Relaxed surfaces of CsTe4Y16Ni14Bi14 (Pm)

Miller indices refer to the conventional cell with roughly a = 7.8 Å, b = 4.5 Å, c = 34.9 Å, beta = 89.9°. A slab's termination, or an adsorbate's site, needn't be the most stable one. Unless it was free, the lattice is the bulk crystal's, which may come from another functional.

A (210) slab (56 Bi, 4 Cs, 56 Ni, 16 Te and 64 Y atoms), relaxed in r2SCAN+rVV10 with the first 98 atoms held:
196
Lattice="11.9865 0 0 0.0267 34.859 0 0 0 30.7373" pbc="T T F"
Bi 1.725 24.855 12.65
Te 1.726 2.777 12.671
Y 1.72 8.127 12.659
Ni 1.722 10.926 12.66
Bi 1.723 13.709 12.658
Y 1.723 19.285 12.654
Ni 1.724 22.069 12.652
Y 1.731 30.583 12.652
Ni 11.141 18.354 13.149
Bi 11.142 21.141 13.147
Y 11.141 26.723 13.142
Ni 11.142 29.453 13.14
Y 11.151 4.311 13.172
Ni 11.139 7.18 13.157
Bi 11.14 9.993 13.155
Y 11.14 15.567 13.151
Te 11.153 32.113 13.151
Cs 8.555 0.035 13.639
Y 8.57 11.846 13.647
Ni 8.571 14.64 13.646
Bi 8.572 17.425 13.644
Y 8.572 23.005 13.64
Ni 8.573 25.791 13.638
Bi 8.572 28.587 13.635
Bi 8.57 6.294 13.651
Te 5.995 2.8 14.142
Y 6.002 8.127 14.146
Ni 6.002 10.927 14.143
Bi 6.002 13.71 14.141
Y 6.003 19.286 14.136
Ni 6.003 22.07 14.135
Bi 6.004 24.856 14.133
Y 5.998 30.599 14.121
Y 3.419 4.32 14.627
Ni 3.431 7.181 14.639
Bi 3.432 9.993 14.637
Y 3.433 15.568 14.633
Ni 3.434 18.355 14.632
Bi 3.434 21.142 14.63
Y 3.435 26.722 14.626
Ni 3.435 29.456 14.624
Te 3.425 32.125 14.61
Bi 0.863 6.304 15.135
Y 0.863 11.848 15.13
Ni 0.864 14.641 15.128
Bi 0.864 17.427 15.127
Y 0.865 23.007 15.122
Ni 0.865 25.792 15.12
Bi 0.867 28.582 15.12
Te 10.284 2.78 15.637
Y 10.278 8.129 15.625
Ni 10.28 10.929 15.625
Bi 10.281 13.711 15.623
Y 10.282 19.288 15.619
Ni 10.282 22.071 15.617
Bi 10.283 24.857 15.615
Y 10.289 30.586 15.618
Y 7.722 4.314 16.138
Ni 7.711 7.183 16.122
Bi 7.712 9.996 16.12
Y 7.712 15.569 16.116
Ni 7.713 18.356 16.114
Bi 7.713 21.143 16.112
Y 7.713 26.726 16.107
Ni 7.714 29.455 16.106
Te 7.725 32.116 16.116
Cs 5.126 0.037 16.605
Bi 5.141 6.297 16.617
Y 5.142 11.849 16.612
Ni 5.143 14.643 16.611
Bi 5.143 17.428 16.609
Y 5.144 23.008 16.605
Ni 5.145 25.794 16.603
Bi 5.144 28.589 16.6
Te 2.566 2.803 17.107
Y 2.574 8.13 17.111
Ni 2.573 10.93 17.108
Bi 2.574 13.713 17.106
Y 2.574 19.289 17.102
Ni 2.575 22.073 17.1
Bi 2.575 24.858 17.098
Y 2.569 30.601 17.086
Y 11.977 4.323 17.593
Ni 11.99 7.184 17.604
Bi 11.99 9.996 17.603
Y 11.991 15.571 17.599
Ni 11.992 18.358 17.597
Bi 11.992 21.145 17.595
Y 11.993 26.725 17.591
Ni 11.993 29.459 17.589
Te 11.984 32.128 17.575
Bi 9.421 6.307 18.1
Y 9.421 11.85 18.096
Ni 9.422 14.644 18.094
Bi 9.422 17.429 18.092
Y 9.423 23.009 18.087
Ni 9.424 25.794 18.086
Bi 9.425 28.585 18.085
Te 10.327 31.754 8.333
Y 0.859 30.325 8.408
Y 10.314 26.634 8.807
Ni 10.318 29.276 8.942
Bi 7.735 28.439 9.093
Y 7.756 22.96 9.317
Ni 7.793 25.699 9.414
Bi 5.184 24.773 9.516
Y 5.223 30.227 9.745
Y 5.178 19.269 9.82
Ni 5.229 22.023 9.904
Bi 2.614 21.083 10.031
Te 2.728 31.97 9.965
Y 2.635 26.586 10.079
Y 2.6 15.581 10.301
Ni 2.592 29.346 10.282
Ni 2.649 18.331 10.409
Bi 0.035 17.392 10.531
Cs 0.057 0.141 10.558
Y 0.083 22.916 10.591
Ni 0.027 25.732 10.705
Bi 0.067 28.463 10.743
Y 0.01 11.865 10.782
Te 9.335 3.299 10.948
Ni 0.044 14.643 10.874
Bi 9.435 13.683 11.028
Y 9.492 19.221 11.084
Y 9.426 30.537 11.135
Ni 9.45 22.042 11.195
Bi 9.508 24.78 11.208
Y 9.408 8.137 11.281
Ni 9.465 10.929 11.369
Bi 6.865 10.024 11.502
Te 6.811 32.048 11.519
Y 6.91 15.516 11.583
Ni 6.875 18.339 11.689
Bi 6.934 21.085 11.703
Y 6.872 26.65 11.658
Ni 6.839 29.395 11.684
Y 6.817 4.509 11.915
Ni 6.872 7.316 11.886
Bi 4.272 6.402 12.043
Y 4.321 11.819 12.082
Y 4.306 22.98 12.136
Ni 4.249 25.774 12.131
Ni 4.285 14.637 12.182
Bi 4.353 17.384 12.199
Bi 4.287 28.504 12.187
Y 6.904 30.466 18.45
Te 6.822 2.798 18.624
Y 6.867 8.163 18.622
Ni 6.827 10.957 18.63
Bi 6.847 13.714 18.565
Y 6.799 19.328 18.581
Ni 6.863 22.086 18.625
Bi 6.889 24.849 18.674
Ni 4.188 29.42 18.899
Y 4.361 26.672 19.032
Ni 4.268 7.199 19.13
Bi 4.272 9.998 19.07
Y 4.219 15.62 19.074
Ni 4.273 18.376 19.128
Y 4.274 4.326 19.222
Bi 4.292 21.16 19.186
Te 4.472 31.897 19.333
Ni 1.637 25.813 19.401
Bi 1.694 6.359 19.528
Y 1.764 22.965 19.528
Bi 1.801 28.494 19.479
Y 1.652 11.915 19.562
Ni 1.699 14.669 19.628
Bi 1.707 17.451 19.688
Cs 1.713 34.832 19.787
Ni 11.054 22.11 19.906
Te 10.94 2.731 19.994
Y 11.055 8.236 20.043
Y 11.162 19.257 20.02
Bi 11.222 24.801 20.046
Ni 11.121 10.986 20.145
Bi 11.115 13.745 20.19
Ni 8.467 18.4 20.379
Y 8.487 4.497 20.452
Y 8.576 15.545 20.512
Ni 8.571 7.238 20.631
Bi 8.638 21.087 20.555
Bi 8.541 10.069 20.699
Ni 5.892 14.691 20.861
Y 5.994 11.85 21.02
Bi 6.058 17.381 21.041
Bi 6.024 6.443 21.185
Ni 3.314 10.983 21.355
Y 3.432 8.114 21.524
Bi 3.473 13.678 21.537
Y 0.652 4.422 21.686
Te 3.263 3.171 21.801
Ni 0.681 7.341 21.824
Bi 0.911 9.994 22.033
Bi 10.266 6.351 22.482

A (213) slab (56 Bi, 4 Cs, 56 Ni, 16 Te and 64 Y atoms), relaxed in r2SCAN+rVV10 with the first 109 atoms held:
196
Lattice="11.9865 0 0 -1.6745 35.9686 0 0 0 31.2649" pbc="T T F"
Te 7.722 4.78 12.495
Ni 4.31 20.827 12.505
Ni 0.88 9.267 12.623
Bi 5.17 31.353 12.633
Y 9.449 25.578 12.694
Y 6.019 14.033 12.816
Bi 1.741 19.805 12.755
Bi 10.297 8.287 12.883
Ni 6.88 24.549 12.943
Te 7.75 34.889 13.036
Ni 3.449 13.02 13.068
Y 0.033 29.301 13.132
Bi 4.311 23.528 13.193
Y 5.146 6.133 13.341
Bi 0.881 11.993 13.317
Y 8.588 17.761 13.255
Ni 9.449 28.277 13.381
Ni 6.019 16.74 13.505
Bi 6.88 27.249 13.63
Y 2.595 33.182 13.602
Y -0.828 21.486 13.693
Y 7.729 9.941 13.816
Bi 3.45 15.717 13.755
Ni 0.033 31.95 13.806
Te 0.025 4.39 13.938
Ni 8.589 20.461 13.942
Ni 5.159 8.902 14.06
Y 1.741 25.212 14.131
Bi 9.451 30.981 14.071
Cs 6.853 1.494 14.198
Bi 6.02 19.439 14.192
Bi 2.59 7.93 14.323
Y 10.297 13.667 14.252
Ni -0.828 24.184 14.38
Ni 7.729 12.654 14.505
Te 0.023 34.54 14.453
Bi 8.59 23.162 14.63
Y 4.31 28.938 14.569
Y 0.881 17.395 14.692
Y 9.449 5.753 14.803
Bi 5.159 11.627 14.754
Ni 1.742 27.912 14.819
Ni 10.298 16.375 14.942
Y 6.886 32.799 15.049
Y 3.451 21.121 15.13
Bi -0.827 26.883 15.067
Y 0.019 9.577 15.25
Bi 7.729 15.351 15.192
Ni 4.311 31.583 15.242
Te 4.293 4.049 15.369
Ni 0.882 20.096 15.379
Ni 9.438 8.536 15.497
Bi 1.741 30.622 15.507
Bi 10.299 19.074 15.629
Y 6.02 24.847 15.568
Y 2.59 13.302 15.69
Bi 6.868 7.556 15.757
Ni 3.451 23.818 15.817
Ni 0.021 12.289 15.942
Te 4.322 34.158 15.91
Y 8.591 28.57 16.006
Y 5.16 17.03 16.129
Bi 0.882 22.797 16.067
Y 1.718 5.402 16.215
Bi 9.439 11.263 16.191
Ni 6.021 27.546 16.255
Ni 2.591 16.009 16.379
Bi 3.452 26.518 16.504
Y -0.833 32.451 16.476
Bi 0.022 14.986 16.629
Y 7.73 20.755 16.567
Y 4.301 9.21 16.69
Ni 8.591 31.219 16.68
Te 8.583 3.66 16.812
Ni 5.161 19.73 16.816
Ni 1.73 8.171 16.934
Bi 6.023 30.25 16.945
Y 10.3 24.482 17.005
Cs 3.425 0.763 17.072
Y 6.869 12.937 17.126
Bi 2.592 18.708 17.066
Bi 11.148 7.199 17.197
Ni 7.73 23.453 17.254
Te 8.581 33.809 17.327
Ni 4.3 11.923 17.379
Y 0.882 28.207 17.442
Bi 5.161 22.431 17.504
Bi 1.731 10.896 17.628
Y 9.439 16.664 17.566
Y 6.021 5.022 17.677
Ni 10.3 27.181 17.693
Ni 6.87 15.644 17.816
Bi 7.731 26.153 17.941
Y 3.458 32.068 17.923
Y 0.022 20.39 18.004
Y 8.577 8.846 18.123
Bi 4.301 14.621 18.066
Ni 0.883 30.852 18.116
Te 0.865 3.318 18.242
Ni 9.44 19.365 18.253
Ni 6.01 7.806 18.371
Y 2.592 24.116 18.442
Bi 10.3 29.891 18.381
Bi 6.871 18.343 18.503
Bi 3.44 6.825 18.631
Y 11.149 12.571 18.564
Ni 0.023 23.087 18.691
Ni 8.579 11.558 18.816
Te 0.894 33.428 18.784
Te 6.955 8.154 8.008
Y 4.277 7.492 9.381
Te 11.038 5.817 9.511
Y 6.832 10.878 9.571
Bi 1.743 9.161 9.904
Ni 4.338 10.09 10.089
Y 9.459 14.778 10.054
Bi 4.358 12.809 10.27
Ni 6.946 13.711 10.4
Y 8.557 6.992 10.481
Y 0.018 18.476 10.502
Bi 6.885 16.463 10.745
Ni 9.5 17.41 10.845
Y 11.247 10.693 10.897
Y 2.572 22.221 10.94
Te 3.487 5.131 10.998
Cs 10.5 2.465 11.182
Bi 9.439 20.18 11.172
Y 1.807 14.384 11.281
Ni 0.044 21.156 11.264
Ni 8.553 9.694 11.357
Y 5.138 25.943 11.375
Bi 6.017 8.654 11.602
Bi -0.001 23.924 11.614
Ni 11.168 13.387 11.653
Y 4.344 18.12 11.732
Ni 2.608 24.885 11.703
Y 0.86 6.519 11.795
Bi 8.637 12.337 11.837
Y 7.707 29.668 11.802
Bi 2.574 27.649 12.046
Ni 1.739 17.113 12.085
Ni 5.183 28.601 12.142
Y 6.907 21.838 12.169
Bi 11.218 16.039 12.338
Y 3.43 10.352 12.414
Y 10.234 33.421 12.392
Ni 7.734 32.271 12.58
Y 10.33 4.79 18.843
Bi 9.445 22.064 18.909
Y 5.184 27.787 18.928
Y 1.674 16.336 19.01
Bi 6.025 10.501 19.156
Ni 2.577 26.8 19.152
Ni 11.148 15.256 19.294
Bi 0.033 25.778 19.346
Y 4.245 20.054 19.446
Y 7.753 31.709 19.428
Y 0.932 8.458 19.518
Ni 5.174 30.467 19.526
Bi 8.594 14.215 19.602
Ni 10.193 7.548 19.66
Ni 1.722 18.994 19.736
Bi 2.594 29.479 19.772
Y 3.493 12.184 19.948
Y 6.824 23.764 19.88
Bi 7.771 6.409 19.972
Ni 0.801 11.253 20.096
Bi 11.145 17.954 20.052
Cs 10.084 35.853 20.076
Ni 4.296 22.71 20.171
Te 5.147 33.057 20.246
Y 9.378 27.445 20.279
Y 6.058 15.905 20.384
Bi 10.376 10.111 20.488
Ni 3.361 14.989 20.517
Bi 1.737 21.678 20.484
Ni 6.864 26.422 20.654
Y 8.62 19.639 20.817
Bi 0.958 13.829 20.913
Bi 4.315 25.358 20.938
Y 0.066 31.411 20.909
Ni 5.924 18.708 20.956
Ni 9.501 30.059 21.024
Bi 3.523 17.55 21.342
Y -0.792 23.339 21.25
Bi 6.901 29.107 21.312
Ni 8.494 22.419 21.386
Y 1.806 27.021 21.707
Bi 6.089 21.27 21.784
Ni -0.938 26.11 21.806
Te 9.438 32.536 21.777
Y 4.381 30.854 22.064
Bi 8.67 24.974 22.22
Ni 1.639 29.667 22.227
Bi -0.752 28.668 22.515
Te 1.976 31.798 23.45

A (11-3) slab (42 Bi, 3 Cs, 42 Ni, 12 Te and 48 Y atoms), relaxed in r2SCAN+rVV10 with the first 55 atoms held:
147
Lattice="9.0573 0 0 2.2868 36.8 0 0 0 27.5322" pbc="T T F"
Bi 4.535 8.478 11.756
Bi 9.065 8.486 11.754
Bi 2.27 20.28 11.907
Bi 6.798 20.28 11.907
Bi 9.059 32.111 12.048
Bi 4.533 32.106 12.052
Y 2.272 10.634 12.409
Y 6.796 10.633 12.406
Y 4.532 22.462 12.55
Y 9.061 22.462 12.55
Y 6.786 34.434 12.639
Y 2.274 34.424 12.652
Ni 2.269 17.642 12.8
Ni 6.798 17.642 12.8
Ni 4.531 29.462 12.945
Ni 9.06 29.463 12.945
Bi 4.534 12.821 13.049
Bi 9.062 12.82 13.049
Bi 2.267 24.639 13.195
Bi 6.796 24.639 13.195
Te 4.516 36.298 13.387
Te 9.071 36.293 13.404
Y 2.267 14.995 13.694
Y 6.797 14.995 13.695
Cs 4.516 2.545 13.751
Y 4.53 26.824 13.837
Y 9.059 26.824 13.837
Ni 4.533 10.156 13.95
Ni 9.061 10.156 13.95
Te 2.262 5.586 14.11
Te 6.804 5.567 14.125
Ni 2.267 21.998 14.088
Ni 6.795 21.998 14.088
Ni 4.529 33.772 14.249
Ni 9.057 33.77 14.249
Bi 4.532 17.18 14.337
Bi 9.06 17.18 14.337
Bi 2.265 28.996 14.483
Bi 6.794 28.996 14.484
Y 4.548 7.441 14.878
Y 9.045 7.443 14.858
Y 2.266 19.358 14.981
Y 6.794 19.358 14.981
Y 4.529 31.182 15.125
Y 9.056 31.184 15.123
Ni 4.531 14.543 15.228
Ni 9.06 14.543 15.229
Ni 2.265 26.357 15.376
Ni 6.793 26.357 15.376
Bi 2.267 9.736 15.473
Bi 6.796 9.744 15.471
Bi 4.53 21.538 15.625
Bi 9.058 21.538 15.625
Bi 2.265 33.364 15.769
Bi 6.79 33.369 15.766
Bi 9.059 19.037 8.195
Bi 2.563 30.71 8.397
Bi 6.509 30.709 8.393
Y 9.079 8.753 8.81
Y 4.525 9.571 8.868
Y 2.231 21.184 8.92
Y 6.835 21.187 8.916
Y 9.064 32.772 8.962
Y 4.539 33.09 9.018
Te 9.034 5.711 9.068
Bi 2.177 11.49 9.226
Bi 6.884 11.493 9.212
Ni 9.062 16.545 9.249
Ni 4.533 16.141 9.394
Bi 4.532 23.331 9.396
Bi 9.061 23.357 9.427
Ni 2.259 28.299 9.436
Ni 6.806 28.298 9.436
Te 6.913 34.906 9.563
Te 11.223 34.894 9.565
Cs 6.866 1.335 9.808
Y 9.061 13.624 9.935
Y 4.532 13.553 9.968
Y 2.271 25.447 10.103
Y 6.793 25.449 10.102
Te 4.57 4.496 10.218
Ni 2.274 8.965 10.279
Ni 6.8 8.994 10.289
Ni 9.06 20.746 10.412
Ni 4.537 20.758 10.43
Bi 2.231 15.858 10.518
Bi 6.836 15.86 10.518
Ni 6.804 32.445 10.549
Bi 4.532 27.68 10.629
Ni 2.264 32.442 10.553
Bi 9.061 27.678 10.651
Y 2.306 6.261 11.061
Y 6.774 6.286 11.121
Y 4.532 18.088 11.203
Y 9.063 18.112 11.251
Y 2.261 29.879 11.435
Y 6.803 29.88 11.433
Ni 2.253 13.277 11.518
Ni 6.813 13.279 11.518
Ni 4.532 25.106 11.665
Ni 9.061 25.105 11.66
Y 4.521 11.921 16.13
Y 9.068 11.93 16.115
Y 2.266 23.721 16.301
Y 6.794 23.736 16.262
Y 4.498 35.755 16.386
Y 9.069 35.767 16.401
Ni 4.541 18.966 16.53
Ni 9.048 18.966 16.529
Ni 2.264 30.8 16.706
Ni 6.794 30.811 16.717
Bi 6.796 14.003 16.833
Bi 2.265 14.033 16.866
Bi 4.513 25.852 17.01
Bi 9.075 25.851 17.01
Y 4.518 16.298 17.344
Y 9.072 16.3 17.344
Te 4.491 0.652 17.548
Y 2.265 28.128 17.483
Y 6.794 28.122 17.489
Cs 2.031 3.743 17.597
Ni 2.246 11.381 17.703
Ni 6.81 11.366 17.693
Ni 4.672 23.214 17.699
Ni 8.92 23.213 17.701
Ni 6.782 34.993 17.722
Te 4.52 6.722 17.841
Ni 2.262 34.899 17.785
Te 9.019 0.507 17.898
Te 9.047 6.888 17.872
Bi 6.795 18.451 18.146
Bi 2.267 18.622 18.197
Y 2.335 8.737 18.42
Y 6.708 8.726 18.421
Bi 4.536 30.379 18.357
Bi 9.052 30.38 18.357
Ni 6.795 15.905 18.554
Ni 2.267 16.031 18.566
Y 4.71 20.681 18.663
Y 8.881 20.681 18.662
Ni 4.528 27.815 18.712
Ni 9.06 27.815 18.712
Y 2.266 32.489 18.725
Y 6.793 32.524 18.714
Bi 9.051 10.904 19.053
Bi 4.53 10.957 19.096
Bi 6.796 22.86 19.367

A (11-3) slab (42 Bi, 3 Cs, 42 Ni, 12 Te and 48 Y atoms), relaxed in r2SCAN+rVV10 with the first 53 atoms held:
147
Lattice="9.0573 0 0 2.2868 36.8 0 0 0 27.3914" pbc="T T F"
Bi 2.27 20.28 11.767
Bi 6.798 20.28 11.767
Bi 4.533 32.106 11.911
Bi 9.059 32.111 11.907
Y 2.272 10.634 12.268
Y 6.796 10.633 12.265
Y 4.532 22.462 12.409
Y 9.061 22.462 12.409
Y 2.274 34.424 12.511
Y 6.786 34.434 12.498
Ni 2.269 17.642 12.659
Ni 6.798 17.642 12.659
Ni 4.531 29.462 12.804
Ni 9.06 29.463 12.804
Bi 4.534 12.821 12.908
Bi 9.062 12.82 12.909
Bi 2.267 24.639 13.054
Bi 6.796 24.639 13.054
Te 4.516 36.298 13.246
Te 9.071 36.293 13.264
Cs 4.516 2.545 13.61
Y 2.267 14.995 13.553
Y 6.797 14.995 13.554
Y 4.53 26.824 13.696
Y 9.059 26.824 13.696
Ni 4.533 10.156 13.81
Ni 9.061 10.156 13.809
Ni 2.267 21.998 13.947
Ni 6.795 21.998 13.947
Te 2.262 5.586 13.97
Te 6.804 5.567 13.984
Ni 4.529 33.772 14.108
Ni 9.057 33.77 14.108
Bi 4.532 17.18 14.196
Bi 9.06 17.18 14.196
Bi 2.265 28.996 14.343
Bi 6.794 28.996 14.343
Y 4.548 7.441 14.737
Y 9.045 7.443 14.717
Y 2.266 19.358 14.84
Y 6.794 19.358 14.84
Y 4.529 31.182 14.984
Y 9.056 31.184 14.983
Ni 4.531 14.543 15.087
Ni 9.06 14.543 15.088
Ni 2.265 26.357 15.235
Ni 6.793 26.357 15.235
Bi 2.267 9.736 15.332
Bi 6.796 9.744 15.33
Bi 4.53 21.538 15.484
Bi 9.058 21.538 15.484
Bi 2.265 33.364 15.628
Bi 6.79 33.369 15.625
Bi 2.564 30.716 8.255
Bi 6.51 30.715 8.251
Y 9.075 8.7 8.801
Y 4.525 9.469 8.792
Y 2.269 21.24 8.841
Y 6.797 21.24 8.841
Y 9.064 32.778 8.824
Y 4.541 33.096 8.88
Te 9.035 5.659 8.988
Bi 2.188 11.428 9.097
Bi 6.873 11.43 9.085
Ni 4.532 16.137 9.237
Ni 9.062 16.163 9.234
Bi 4.533 23.363 9.274
Bi 9.061 23.363 9.274
Ni 2.258 28.306 9.296
Ni 6.807 28.306 9.295
Te 6.915 34.913 9.422
Te 11.225 34.899 9.424
Cs 6.888 1.343 9.678
Y 4.532 13.512 9.811
Y 9.061 13.55 9.806
Y 2.268 25.467 9.974
Y 6.796 25.467 9.973
Te 4.571 4.489 10.06
Ni 2.275 8.911 10.212
Ni 6.799 8.94 10.223
Ni 4.534 20.733 10.245
Ni 9.062 20.733 10.245
Bi 2.27 15.84 10.389
Bi 6.795 15.84 10.388
Ni 2.264 32.448 10.414
Ni 6.804 32.451 10.409
Bi 4.532 27.688 10.498
Bi 9.061 27.689 10.512
Y 2.31 6.23 10.944
Y 6.771 6.262 11.003
Y 4.533 18.099 11.049
Y 9.062 18.098 11.053
Y 2.262 29.884 11.295
Y 6.802 29.885 11.294
Ni 2.269 13.255 11.382
Ni 6.797 13.257 11.382
Ni 4.532 25.112 11.523
Ni 9.061 25.109 11.522
Bi 4.53 8.436 11.7
Bi 9.071 8.445 11.79
Y 4.529 11.919 15.992
Y 9.06 11.93 15.979
Y 2.265 23.734 16.132
Y 6.794 23.734 16.132
Y 4.498 35.752 16.245
Y 9.069 35.763 16.259
Ni 4.53 18.957 16.381
Ni 9.059 18.957 16.381
Ni 2.264 30.791 16.566
Ni 6.793 30.807 16.575
Bi 2.266 14.017 16.706
Bi 6.795 14.015 16.706
Bi 4.53 25.836 16.844
Bi 9.058 25.837 16.845
Y 4.53 16.299 17.206
Y 9.059 16.3 17.205
Y 2.264 28.105 17.342
Y 6.794 28.107 17.341
Te 4.492 0.647 17.408
Cs 2.027 3.74 17.457
Ni 2.245 11.372 17.557
Ni 6.811 11.365 17.558
Ni 2.263 34.892 17.647
Ni 6.781 34.988 17.584
Te 4.521 6.712 17.704
Te 9.046 6.885 17.744
Ni 4.53 23.195 17.695
Ni 9.059 23.196 17.696
Te 9.02 0.5 17.762
Bi 2.266 18.514 17.99
Bi 6.794 18.514 17.99
Bi 4.534 30.359 18.212
Bi 9.052 30.36 18.212
Y 2.339 8.727 18.277
Y 6.704 8.721 18.279
Ni 2.266 15.95 18.431
Ni 6.795 15.949 18.431
Y 4.531 20.668 18.623
Y 9.058 20.668 18.622
Ni 4.531 27.786 18.566
Ni 9.056 27.787 18.566
Y 2.266 32.473 18.581
Y 6.792 32.506 18.57
Bi 9.055 10.896 18.914
Bi 4.527 10.952 18.957
Bi 2.266 22.816 19.114
Bi 6.794 22.816 19.114

A (11-5) slab (42 Bi, 3 Cs, 42 Ni, 12 Te and 48 Y atoms), relaxed in r2SCAN+rVV10 with the first 57 atoms held:
147
Lattice="9.0573 0 0 -2.2504 40.0122 0 0 0 26.6588" pbc="T T F"
Bi 2.263 20.295 11.381
Bi 6.792 20.295 11.381
Y -0.003 22.555 11.609
Y 4.526 22.555 11.609
Ni -0.008 38.509 11.631
Ni 4.52 38.507 11.631
Bi 2.261 24.817 11.837
Bi 6.79 24.817 11.837
Y -0.005 27.08 12.063
Y 4.524 27.08 12.063
Ni 2.264 13.322 12.307
Ni 6.793 13.322 12.306
Bi 2.259 29.339 12.292
Bi 6.788 29.339 12.292
Y -0.007 31.605 12.517
Y 4.522 31.605 12.517
Ni 2.262 17.87 12.747
Ni 6.791 17.87 12.747
Bi 2.257 33.859 12.749
Bi 6.785 33.859 12.749
Y -0.008 36.127 12.973
Y 4.519 36.128 12.971
Ni 2.26 22.39 13.204
Ni 6.789 22.39 13.204
Bi 2.253 38.394 13.196
Bi 6.785 38.39 13.2
Y 2.231 0.774 13.345
Te 4.536 8.846 13.331
Te -0.007 8.861 13.313
Y 6.775 0.766 13.36
Cs 2.247 5.806 13.525
Te -0.039 2.745 13.733
Y 2.279 10.827 13.722
Y 6.776 10.825 13.702
Ni 2.258 26.91 13.66
Ni 6.787 26.91 13.66
Te 4.516 2.743 13.752
Bi -0.002 13.192 13.881
Bi 4.528 13.2 13.877
Y 2.259 15.43 14.12
Y 6.792 15.431 14.122
Ni 2.256 31.432 14.116
Ni 6.785 31.432 14.116
Bi -0.003 17.699 14.345
Bi 4.525 17.698 14.345
Y 2.26 19.956 14.575
Y 6.788 19.956 14.575
Ni 2.254 35.959 14.569
Ni 6.783 35.958 14.569
Bi -0.006 22.222 14.8
Bi 4.523 22.222 14.8
Ni 9.031 0.423 15.05
Y 2.257 24.482 15.028
Y 6.786 24.482 15.028
Ni 4.501 0.421 15.05
Bi -0.008 26.743 15.256
Bi 4.521 26.743 15.256
Y 2.261 21.137 8.361
Bi -0.138 22.958 8.374
Bi 4.66 22.959 8.376
Y 2.26 25.14 8.689
Y 6.79 25.227 8.692
Ni 6.787 36.48 8.659
Bi 0.012 27.427 8.826
Bi 4.508 27.427 8.824
Y 2.259 29.648 9.139
Y 6.788 29.631 9.141
Ni -0.005 11.341 9.248
Ni 4.534 11.368 9.236
Te 6.781 7.238 9.334
Bi -0.002 31.881 9.267
Bi 4.519 31.88 9.269
Y 2.258 34.073 9.565
Y 6.788 34.06 9.59
Ni -0.002 15.955 9.664
Ni 4.529 15.957 9.663
Bi 0.06 36.39 9.717
Bi 4.458 36.392 9.717
Te 2.292 6.984 9.775
Cs 4.792 4.042 9.904
Ni 0.069 20.654 9.918
Ni 4.456 20.655 9.918
Y 2.257 38.69 10.031
Y 6.797 38.724 10.05
Te 2.274 0.717 10.203
Te 6.763 0.697 10.202
Y 0.011 8.77 10.341
Ni 0.003 25.016 10.27
Ni 4.52 25.017 10.268
Y 4.53 8.824 10.366
Bi 2.264 11.267 10.389
Bi 6.795 11.276 10.406
Y 0.002 13.51 10.725
Y 4.526 13.511 10.723
Ni -0.006 29.501 10.713
Ni 4.524 29.502 10.714
Bi 2.263 15.822 10.847
Bi 6.792 15.802 10.856
Y -0.021 18.083 11.176
Y 4.547 18.084 11.176
Ni 0.019 34.003 11.161
Ni 4.496 34.003 11.16
Y 2.274 29.003 15.466
Y 6.768 29.003 15.465
Ni -0.004 15.309 15.715
Ni 4.522 15.307 15.717
Bi -0.008 31.198 15.826
Bi 4.52 31.267 15.821
Y 2.24 33.548 15.892
Y 6.799 33.548 15.892
Ni -0.002 19.803 16.157
Ni 4.52 19.81 16.159
Bi -0.011 35.806 16.305
Bi 4.519 35.831 16.252
Y 2.21 38.111 16.345
Y 6.823 38.112 16.349
Bi 6.763 0.332 16.591
Ni -0.005 24.316 16.589
Ni 4.521 24.276 16.581
Bi 2.239 0.447 16.687
Y 0.036 2.831 16.731
Y 4.416 2.853 16.745
Ni 4.521 28.854 16.742
Te 2.249 10.82 16.793
Te 6.774 10.85 16.782
Y -0.006 12.838 16.928
Y 4.506 12.834 16.931
Ni -0.007 28.761 16.858
Cs -0.151 7.713 17.127
Te 2.219 4.751 17.239
Ni -0.008 33.383 17.179
Ni 4.519 33.443 17.188
Bi 2.259 15.136 17.376
Bi 6.784 15.135 17.373
Y -0.007 17.405 17.501
Y 4.524 17.411 17.501
Ni -0.01 38.043 17.623
Te 6.746 4.6 17.718
Ni 4.515 37.998 17.652
Bi 2.256 19.677 17.822
Bi 6.789 19.681 17.82
Y -0.003 21.953 17.967
Y 4.52 21.977 17.954
Ni 6.765 2.255 18.176
Bi 6.742 24.262 18.248
Bi 2.302 24.267 18.251
Y -0.008 26.246 18.325
